Relaxed crystal structures

LaTe2 (Pma2), relaxed in r2SCAN:
{"group": "Pma2", "cell": {"a": 9.227, "b": 4.586, "c": 9.249}, "sites": [["La", "2a", 0, 0, 0], ["La", "2c", 0.25, 0.4736, 0.4527], ["Te", "2a", 0, 0, 0.3594], ["Te", "2b", 0, 0.5, 0.728], ["Te", "2c", 0.25, 0.4932, 0.0934], ["Te", "2c", 0.25, 0.9365, 0.7259]]}
